Relaxed structures from a DFT study of gaseous GaCl(NH2); name: amidochlorogallium

They can include metastable forms and fragments. An ion may have rearranged or come apart. Learned potentials proposed many of the starting structures.

The neutral form of GaCl(NH2) (1 Cl, 1 Ga, 2 H and 1 N atoms, doublet), relaxed in ωB97X-D3(BJ):
5
pbc="F F F"
Ga 1.026 -0.267 -0.541
Cl 0.139 -1.476 -2.105
N -0.165 0.537 0.585
H -1.12 0.214 0.624
H 0.12 0.992 1.437

The cation of GaCl(NH2) (1 Cl, 1 Ga, 2 H and 1 N atoms, charge +1, singlet), relaxed in ωB97X-D3(BJ):
5
pbc="F F F"
Ga 0.151 -0.472 -0.7
Cl 0.503 -1.583 -2.35
N -0.151 0.493 0.714
H -1.045 0.923 0.901
H 0.542 0.639 1.435

The anion of GaCl(NH2) (1 Cl, 1 Ga, 2 H and 1 N atoms, charge -1, singlet), relaxed in ωB97X-D3(BJ):
5
pbc="F F F"
Ga 1.359 -0.146 -0.446
Cl -0.028 -1.426 -1.954
N -0.148 0.435 0.581
H -1.098 0.14 0.4
H -0.085 0.997 1.418
